Relaxed structures: amorphous Ge32Sb29Te29Se10

A learned potential made each cell by melting and quenching, and DFT then relaxed it at 0 K.

A cell of the glass, with its volume free (Ge31Sb28Se10Te28), relaxed in r2SCAN+rVV10:
97
Lattice="14.3864 0 0 0 14.3864 0 0 0 14.3864" pbc="T T T"
Ge 12.91 5.786 0.17
Sb 8.22 13.524 0.199
Sb 9.987 8.196 0.361
Se 0.568 4.581 0.542
Sb 11.109 13.296 0.709
Ge 7.839 9.644 0.822
Te 0.839 0.268 0.876
Ge 3.3 2.348 1.087
Sb 8.847 4.38 1.241
Sb 4.102 11.161 1.419
Sb 8.071 1.522 1.847
Se 4.744 0.463 1.888
Te 4.875 4.519 1.904
Sb 6.39 7.814 2.018
Sb 11.056 1.447 2.124
Ge 7.889 11.738 2.193
Ge 1.929 12.664 2.206
Te 14.2 11.078 2.328
Sb 2.88 7.51 2.5
Te 11.831 5.749 2.629
Ge 1.359 5.297 2.695
Sb 11.432 8.748 2.825
Ge 14.217 1.642 3.035
Te 10.451 11.791 3.109
Ge 8.009 6.06 3.234
Te 2.304 2.971 3.666
Ge 1.159 9.254 3.686
Sb 5.609 11.714 3.821
Ge 13.896 5.779 4.267
Ge 5.904 9.092 4.297
Ge 9.536 7.671 4.408
Sb 7.817 0.246 4.498
Ge 1.894 13.14 4.617
Se 14.114 14.208 4.699
Sb 5.993 5.039 4.762
Sb 10.655 0.694 4.916
Te 3.779 0.486 5.25
Sb 3.891 7.587 5.232
Ge 7.458 2.76 5.398
Te 10.011 3.455 5.432
Te 2.686 10.596 5.371
Te 14.05 8.041 5.504
Ge 7.961 9.074 5.659
Te 13.617 3.73 5.85
Te 9.266 11.225 6.122
Se 10.606 6.874 6.44
Te 3.127 4.014 7.417
Ge 8.619 7.642 7.585
Sb 7.987 13.927 7.639
Te 0.288 0.926 7.668
Ge 2.961 1.261 7.733
Te 6.801 5.777 7.802
Te 6.715 2.125 7.913
Sb 5.26 12.985 7.925
Sb 0.509 5.018 8.049
Sb 5.727 10.135 8.157
Ge 8.974 3.757 8.538
Se 10.781 1.535 8.852
Te 2.086 11.602 8.979
Te 2.774 7.592 9.07
Se 11.616 5.061 9.17
Te 13.447 9.008 9.225
Sb 12.685 13.15 9.331
Ge 0.26 2.786 9.493
Sb 8.137 11.117 9.478
Ge 9.198 8.686 9.841
Ge 4.334 3.522 9.989
Ge 3.824 9.839 10.013
Ge 9.121 0.271 10.189
Ge 12.247 2.951 10.181
Ge 14.275 11.241 10.335
Te 5.27 14.114 10.508
Ge 2.532 14.373 10.452
Sb 4.754 6.249 10.56
Ge 11.474 8.519 10.836
Se 8.606 4.158 11.091
Te 10.544 12.563 11.124
Ge 12.008 6.167 11.272
Te 2.106 2.735 11.418
Se 14.37 5.691 11.405
Ge 1.041 7.914 11.467
Te 13.857 0.011 11.6
Te 7.953 7.516 11.841
Se 7.381 11.516 11.979
Sb 8.582 1.947 12.41
Se 2.747 12.881 12.598
Te 5.703 2.486 12.816
Te 11.786 2.647 12.752
Sb 3.961 9.572 12.811
Sb 0.215 12.052 12.95
Te 3.276 6.817 13.023
Ge 6.691 9.499 12.996
Ge 10.767 5.093 13.179
Sb 11.815 9.831 13.175
Sb 6.481 4.969 13.986
Te 13.943 8.251 14.195
Sb 5.052 13.397 14.153

A cell of the glass, with its volume free (Ge33Sb30Se10Te30), relaxed in r2SCAN+rVV10:
103
Lattice="14.6416 0 0 0 14.6416 0 0 0 14.6416" pbc="T T T"
Se 8.982 7.282 0.182
Te 5.582 13.871 0.397
Ge 4.57 1.609 0.491
Te 1.836 11.968 0.64
Sb 6.999 4.253 0.677
Sb 2.952 5.597 0.849
Ge 5.531 6.492 0.781
Sb 2.418 8.499 0.798
Sb 6.186 10.214 1.048
Sb 11.286 7.656 1.373
Sb 0.744 0.219 1.612
Te 12.583 11.868 1.602
Se 11.012 4.004 1.752
Ge 7.296 7.897 1.83
Te 0.225 3.076 2.258
Ge 3.934 12.81 2.337
Te 0.066 7.917 2.37
Ge 5.053 3.053 2.456
Sb 10.185 0.231 2.733
Ge 12.198 2.069 2.739
Ge 8.806 4.253 2.987
Sb 10.13 9.723 3.021
Se 2.751 0.145 3.255
Te 4.403 9.516 3.254
Ge 2.607 3.304 3.57
Sb 14.196 10.359 3.582
Te 7.681 12.054 3.715
Te 2.989 5.958 4.033
Ge 8.299 8.093 4.033
Ge 6.29 1.663 4.145
Ge 8.76 1.989 4.143
Ge 5.599 5.329 4.46
Sb 11.455 13.175 4.708
Te 14.184 13.963 4.673
Te 13.282 5.313 4.815
Sb 5.613 13.764 4.876
Ge 9.058 5.931 5.036
Ge 12.216 2.921 5.069
Sb 6.523 9.783 5.141
Sb 11.904 9.45 5.212
Ge 11.349 6.843 5.741
Se 5.633 3.26 5.9
Ge 14.121 1.601 6.023
Te 1.987 2.418 6.091
Sb 9.944 2.736 6.425
Ge 0.402 9.688 6.373
Ge 7.738 13.781 6.592
Se 5.487 6.926 6.717
Sb 1.227 5.482 6.807
Te 3 10.412 7.074
Sb 2.972 13.268 7.238
Sb 10.713 14.375 7.226
Ge 7.752 6.174 7.268
Se 0.297 7.775 7.895
Sb 11.093 11.475 7.907
Ge 13.729 11.109 8.061
Ge 3.635 5.892 8.159
Ge 11.1 7.108 8.23
Te 8.817 8.414 8.183
Te 7.35 1.228 8.281
Ge 4.582 1.574 8.289
Te 6.862 11.855 8.298
Sb 13.254 0.763 8.419
Sb 14.355 4.138 8.928
Sb 0.463 13.264 8.876
Te 10.663 4.711 9.35
Ge 4.625 12.833 9.37
Sb 7.609 4.468 9.451
Ge 2.092 9.665 9.604
Te 4.638 3.974 9.654
Ge 8.892 14.001 9.692
Se 3.474 7.563 10.026
Ge 12.518 7.91 10.122
Te 1.492 2.591 10.453
Sb 13.574 10.274 10.606
Ge 14.131 6.083 10.72
Sb 11.144 11.89 10.747
Te 4.571 0.385 10.796
Te 10.41 1.307 10.998
Te 3.989 11.022 11.13
Sb 13.729 1.373 11.493
Te 7.18 6.316 11.509
Sb 8.748 10.436 11.58
Ge 1.671 6.809 11.664
Sb 0.113 13.292 11.775
Se 10.871 7.902 11.895
Sb 7.735 2.137 11.973
Ge 10.735 5.486 11.964
Te 7.638 13.107 11.953
Te 13.15 4.813 12.828
Se 2.893 5.201 12.807
Sb 2.841 13.402 12.941
Ge 8.571 4.566 12.955
Te 1.029 8.927 13.009
Ge 10.169 13.884 13.037
Se 5.404 3.064 13.368
Te 5.264 8.454 13.611
Te 2.152 1.466 14.04
Ge 10.759 2.797 14.085
Te 12.695 0.885 14.339
Sb 12.063 9.9 14.28
Te 9.442 11.011 14.275
Te 8.647 1.117 14.525

A cell of the glass, with its volume free (Ge31Sb28Se10Te28), relaxed in r2SCAN+rVV10:
97
Lattice="14.3271 0 0 0 14.3271 0 0 0 14.3271" pbc="T T T"
Sb 1.739 13.447 0.198
Sb 10.152 3.718 0.502
Sb 13.257 9.106 0.547
Te 13.525 6.26 0.644
Te 1.726 9.352 0.737
Te 5.308 0.901 0.939
Te 14.032 2.683 0.897
Te 3.328 4.949 0.97
Ge 10.597 14.243 1.118
Te 13.036 13.028 1.251
Sb 5.676 11.558 1.363
Te 7.821 4.714 1.894
Te 5.308 8.702 1.934
Ge 9.804 12.021 1.939
Ge 1.866 3.152 2.232
Sb 2.914 0.603 2.469
Se 10.633 1.599 2.871
Te 10.259 7.276 3.013
Se 7.634 12.209 3.019
Sb 3.495 11.865 3.326
Sb 7.618 2.332 3.396
Sb 4.788 5.655 3.409
Sb 12.456 8.937 3.432
Sb 14.074 0.069 3.59
Ge 8.11 8.926 3.628
Sb 1.591 7.97 3.966
Ge 3.916 9.336 4.085
Sb 11.34 11.473 4.06
Te 4.942 3.008 4.409
Ge 1.101 4.116 4.373
Te 12.837 4.662 4.362
Te 0.542 12.013 4.942
Sb 11.527 0.37 5.083
Se 7.299 7.077 5.122
Sb 5.073 13.456 5.138
Ge 9.363 10.28 5.428
Sb 2.71 5.902 5.524
Te 8.951 3.356 5.784
Te 1.05 1.974 5.913
Ge 12.805 2.605 6.049
Sb 13.925 8.759 6.047
Ge 4.981 9.436 6.35
Sb 9.5 6.371 6.464
Ge 6.138 11.643 6.819
Sb 8.652 12.481 6.756
Ge 6.433 3.601 6.924
Se 3.234 14.036 6.914
Se 2.749 10.153 7.161
Se 6.485 1.184 7.346
Te 10.659 8.976 7.294
Sb 14.315 6.175 7.381
Sb 5.36 7.024 7.523
Se 12.616 13.4 7.511
Sb 0.846 12.627 7.745
Te 3.361 3.648 8.204
Ge 12.934 3.038 8.521
Ge 4.447 1.017 8.754
Sb 9.442 1.401 8.81
Sb 11.771 5.455 8.847
Sb 7.925 6.9 8.913
Te 13.841 9.812 9.168
Sb 9.588 11.497 9.322
Ge 1.042 3.092 9.386
Ge 1.098 7.597 9.352
Te 5.404 12.176 9.389
Ge 3.447 10.366 9.456
Sb 12.152 0.658 9.609
Ge 3.664 7.907 9.578
Te 7.131 4.305 9.725
Sb 7.215 9.896 9.723
Te 1.483 0.537 9.996
Ge 9.659 3.504 10.633
Te 8.33 13.851 10.554
Ge 4.212 4.479 10.773
Se 10.959 8.436 11.225
Sb 1.768 11.266 11.348
Ge 12.215 6.262 11.431
Ge 0.327 6.94 11.58
Se 4.821 2.241 11.663
Te 1.318 4.411 11.763
Ge 13.04 9.663 11.875
Ge 13.902 0.188 11.962
Te 4.142 7.482 12.137
Te 12.045 2.282 12.404
Ge 6.383 9.929 12.392
Te 11.753 11.982 12.386
Ge 1.88 8.741 12.552
Te 3.924 12.421 12.803
Ge 10.051 0.432 12.889
Te 8.341 2.633 12.927
Se 7.933 11.754 13.215
Ge 1.306 1.556 13.399
Te 7.565 7.658 13.361
Ge 10.018 8.311 13.576
Ge 3.731 2.436 13.758
Ge 11.192 6.047 13.792
Ge 9.935 10.83 14.031

A cell of the glass, with its volume free (Ge33Sb30Se10Te30), relaxed in r2SCAN+rVV10:
103
Lattice="14.6797 0 0 0 14.6797 0 0 0 14.6797" pbc="T T T"
Sb 1.884 1.829 0.325
Sb 1.329 9.242 0.294
Ge 9.756 12.463 0.374
Te 13.15 8.405 0.569
Te 12.622 0.457 0.67
Ge 8.715 2.143 0.852
Se 6.215 10.584 0.865
Sb 4.415 3.175 1.024
Ge 12.612 3.182 1.005
Ge 10.092 0.121 1.347
Ge 2.785 5.254 1.493
Sb 10.569 6.483 1.909
Ge 2.072 12.435 1.945
Sb 6.645 5.386 2.227
Te 6.632 14.151 2.34
Te 0.961 3.59 2.358
Te 9.995 10.916 2.456
Te 14.08 12.016 2.628
Te 4.366 8.664 2.904
Ge 8.193 3.358 2.973
Sb 8.171 7.738 2.964
Sb 12.544 8.176 3.345
Se 11.964 2.762 3.431
Ge 10.296 4.459 3.643
Ge 3.266 6.415 3.62
Ge 0.468 9.661 3.584
Ge 8.466 12.72 3.624
Te 2.248 14.598 3.555
Ge 14.184 14.64 3.713
Te 10.22 0.008 4.007
Te 3.026 10.84 4.092
Sb 13.874 5.721 4.202
Ge 5.285 5.346 4.485
Te 4.517 2.76 4.573
Sb 7.219 1.727 4.899
Te 7.074 11.097 5.198
Ge 1.511 6.378 5.327
Ge 8.587 7.372 5.593
Ge 10.222 5.569 5.844
Se 0.379 2.431 6.048
Se 0.028 9.708 6.097
Te 13.686 13.401 6.216
Ge 1.727 13.059 6.255
Ge 6.714 5.917 6.415
Sb 4.329 9.062 6.621
Ge 1.875 4.283 6.701
Te 10.725 10.923 6.68
Sb 12.646 6.112 6.759
Ge 7.308 3.574 7.037
Ge 1.754 8.153 7.029
Ge 1.947 0.822 7.117
Se 11.121 2.347 7.057
Ge 3.712 2.657 7.124
Ge 8.535 9.393 7.201
Ge 6.819 12.638 7.32
Se 4.505 13.178 7.428
Te 8.435 14.614 7.549
Ge 9.603 4.116 7.718
Sb 12.557 8.973 7.67
Ge 13.354 3.531 8.113
Te 5.198 6.942 8.361
Te 1.324 11.5 8.62
Ge 13.419 14.647 8.588
Sb 4 10.888 8.82
Sb 5.509 3.315 8.99
Ge 11.145 1.086 9.201
Te 1.194 4.7 9.253
Se 9.785 8.2 9.28
Se 0.95 0.861 9.428
Sb 0.31 7.384 9.357
Te 7.319 11.121 9.453
Sb 10.058 12.351 9.514
Sb 6.153 0.632 9.832
Sb 10.598 5.358 9.94
Te 13.066 12.46 10.052
Te 12.237 3.066 10.739
Sb 7.341 8.001 10.799
Sb 2.483 8.61 10.78
Sb 2.417 13.584 10.915
Sb 10.957 9.987 11.179
Sb 8.319 1.86 11.338
Te 8.095 5.305 11.326
Te 3.989 1.228 11.805
Sb 13.287 7.301 11.919
Sb 3.329 6.192 12.15
Sb 6.376 12.821 12.148
Te 9.535 14.099 12.097
Sb 0.279 9.693 12.314
Se 4.206 11.335 12.262
Sb 12.75 14.226 12.438
Te 0.967 3.309 12.764
Te 8.977 9.142 13.071
Te 0.798 13.481 13.223
Te 5.522 7.57 13.33
Se 5.707 3.822 13.544
Ge 7.032 1.8 13.722
Te 11.928 11.729 13.676
Ge 7.753 11.395 13.934
Sb 14.165 5.499 14.009
Ge 4.283 9.827 14.228
Te 10.306 3.769 14.3
Ge 1.843 6.662 14.331
Sb 5.279 14.52 14.285

A cell of the glass, with its volume free (Ge31Sb28Se10Te28), relaxed in r2SCAN+rVV10:
97
Lattice="14.3677 0 0 0 14.3677 0 0 0 14.3677" pbc="T T T"
Sb 13.216 0.405 0.063
Te 4.308 10.351 0.077
Te 2.786 6.408 0.624
Ge 9.631 5.091 0.692
Sb 13.651 7.921 0.661
Te 5.75 13.772 1.574
Se 11.649 1.516 1.727
Ge 11.974 4.128 1.727
Te 1.29 13.155 1.661
Sb 5.391 4.709 1.844
Ge 9.817 9.141 1.781
Te 8.038 3.276 2.037
Te 12.276 10.047 1.97
Ge 3.686 12.063 2.048
Se 9.441 12.995 2.089
Te 1.509 2.688 2.262
Ge 9.294 6.815 2.457
Sb 7.935 10.906 2.519
Ge 1.477 5.238 2.623
Se 13.537 5.954 2.769
Te 1.492 9.374 2.832
Sb 6.672 7.116 3.077
Sb 4.82 1.875 3.491
Sb 3.767 8.321 4.174
Ge 1.04 13.392 4.284
Ge 8.607 4.096 4.476
Te 10.568 5.805 4.528
Sb 4.772 11.736 4.578
Ge 2.705 5.91 4.722
Sb 13.178 0.493 4.833
Ge 0.813 10.928 4.901
Sb 11.077 12.083 4.948
Sb 6.924 0.383 4.969
Sb 13.954 3.303 5.225
Ge 6.626 5.398 5.16
Sb 8.822 10.212 5.244
Sb 3.442 14.278 5.24
Te 9.502 1.745 5.315
Sb 4.406 3.958 5.684
Sb 12.822 9.867 5.661
Se 0.966 6.182 6.319
Sb 2.97 10.35 6.395
Te 1.65 2.436 6.932
Te 7.183 11.776 6.963
Ge 7.199 6.591 7.247
Sb 11.882 3.068 7.289
Se 5.444 8.214 7.282
Sb 6.007 1.618 7.423
Sb 13.14 0.426 7.729
Ge 8.499 2.932 7.662
Sb 10.785 13.08 7.678
Te 9.357 7.96 7.75
Te 2.169 12.991 7.775
Ge 2.457 4.902 7.923
Ge 12.505 11.098 8.009
Se 12.627 4.961 8.914
Sb 7.028 9.635 8.88
Ge 0.34 11.596 8.938
Te 0.614 8.924 9.138
Te 8.194 0.704 9.16
Sb 6.839 5.049 9.437
Ge 0.529 4.484 9.579
Te 4.112 2.675 9.964
Sb 11.908 9.4 9.983
Te 4.14 10.422 9.968
Te 4.687 6.674 10.549
Te 9.655 11.338 10.66
Ge 2.569 0.663 10.863
Te 0.269 2.173 10.9
Sb 9.03 6.232 10.909
Se 14.142 12.824 10.939
Se 9.985 3.723 11.025
Ge 7.716 2.562 11.141
Ge 2.18 8.333 11.279
Te 0.385 6.196 11.683
Te 5.973 13.14 11.732
Ge 4.056 4.482 11.841
Ge 13.082 10.908 11.894
Te 11.708 0.794 12.111
Sb 3.369 12.061 12.086
Sb 7.607 9.277 12.313
Ge 10.887 11.44 13.027
Ge 1.977 4.675 13.147
Te 11.461 7.295 13.203
Te 0.793 9.926 13.178
Ge 7.875 5.737 13.328
Te 8.521 0.978 13.448
Ge 10.679 2.961 13.439
Te 2.954 0.955 13.529
Sb 6.011 3.786 13.502
Ge 5.655 0.723 13.633
Ge 9.874 9.298 13.715
Se 12.946 4.241 13.839
Ge 6.829 11.504 13.809
Ge 0.579 2.683 13.942
Se 6.612 7.621 14.149
Ge 9.085 12.815 14.099

A cell of the glass, with its volume free (Ge33Sb30Se10Te30), relaxed in r2SCAN+rVV10:
103
Lattice="14.6366 0 0 0 14.6366 0 0 0 14.6366" pbc="T T T"
Se 2.495 13.804 0.28
Sb 14.231 10.201 0.42
Sb 6.139 12.346 0.372
Sb 13.04 0.226 0.611
Sb 5.796 4.363 0.635
Ge 14.612 4.853 0.552
Ge 8.325 13.867 0.787
Sb 8.639 8.404 0.894
Ge 1.541 3.003 1.057
Te 9.551 11.642 1.774
Se 13.585 12.511 1.76
Te 9.002 3.976 1.878
Sb 2.888 6.531 1.948
Te 2.182 10.373 2.022
Ge 3.614 3.908 2.158
Ge 0.071 1.438 2.39
Sb 14.555 6.856 2.369
Ge 11.546 4.041 2.478
Sb 4.871 8.506 2.672
Sb 3.995 0.418 2.897
Te 11.492 6.628 2.91
Te 7.28 6.976 2.933
Ge 8.466 0.289 3.058
Te 11.081 0.522 3.075
Sb 4.933 12.312 3.387
Sb 7.163 2.619 3.55
Ge 11.669 12.228 3.508
Se 12.988 9.821 3.667
Ge 13.268 2.894 3.905
Ge 1.464 0.085 3.968
Ge 0.605 10.394 4.098
Ge 7.394 13.075 4.443
Te 0.227 4.981 4.529
Ge 3.343 3.711 4.696
Se 4.875 1.561 5.134
Sb 9.762 8.884 5.1
Ge 1.234 12.531 5.128
Te 4.978 5.801 5.426
Ge 12.814 6.802 5.411
Te 9.381 11.678 5.604
Ge 3.621 12.437 5.736
Se 1.145 8.781 5.818
Te 8.338 3.469 5.947
Sb 10.028 1.22 6.154
Te 1.384 1.475 6.209
Ge 12.271 2.718 6.231
Se 11.481 4.959 6.732
Te 6.838 13.884 6.926
Te 8.001 8.017 7.101
Te 4.367 10.338 7.083
Te 12.45 13.561 7.244
Sb 3.876 0.027 7.264
Ge 0.101 12.317 7.302
Sb 2.67 5.673 7.384
Ge 14.196 9.836 7.361
Sb 11.587 8.889 7.464
Ge 4.842 4.045 7.765
Ge 6.455 11.52 8.2
Sb 13.514 1.409 8.34
Ge 8.758 10.338 8.314
Sb 13.199 6.327 8.533
Ge 9.953 1.016 8.854
Te 0.506 4.168 9.202
Te 1.707 12.922 9.306
Se 5.873 5.721 9.359
Te 7.529 1.742 9.538
Te 9.682 13.111 9.556
Ge 1.329 0.953 9.669
Sb 8.912 5.589 9.681
Te 0.393 8.741 9.702
Sb 2.8 7.235 9.896
Se 5.464 12.784 10.05
Se 11.669 2.034 10.158
Te 4.105 2.426 10.28
Sb 4.685 9.324 10.683
Ge 9.045 9.44 10.692
Sb 11.736 9.14 10.837
Te 11.615 6.027 10.893
Te 12.526 12.198 11.106
Ge 5.785 4.222 11.308
Sb 7.553 13.861 11.298
Ge 8.219 3.558 11.396
Sb 2.366 4.419 11.646
Ge 8.141 7.327 11.58
Se 0.488 1.067 12.113
Ge 5.836 7.582 12.402
Sb 0.376 11.353 12.459
Te 8.426 11.133 12.625
Sb 4.234 13.136 13.011
Ge 4.604 5.526 13.121
Te 0.497 6.362 13.12
Sb 3.361 10.28 13.11
Sb 2.581 2.072 13.402
Te 9.931 0.128 13.464
Sb 11.046 11.768 13.717
Ge 0.409 13.742 13.686
Ge 8.81 2.596 13.787
Te 9.06 6.241 13.775
Te 11.73 8.961 13.763
Ge 2.88 7.304 13.969
Te 6.282 1.76 14.236
Te 12.34 3.677 14.61
Sb 5.877 9.242 14.61
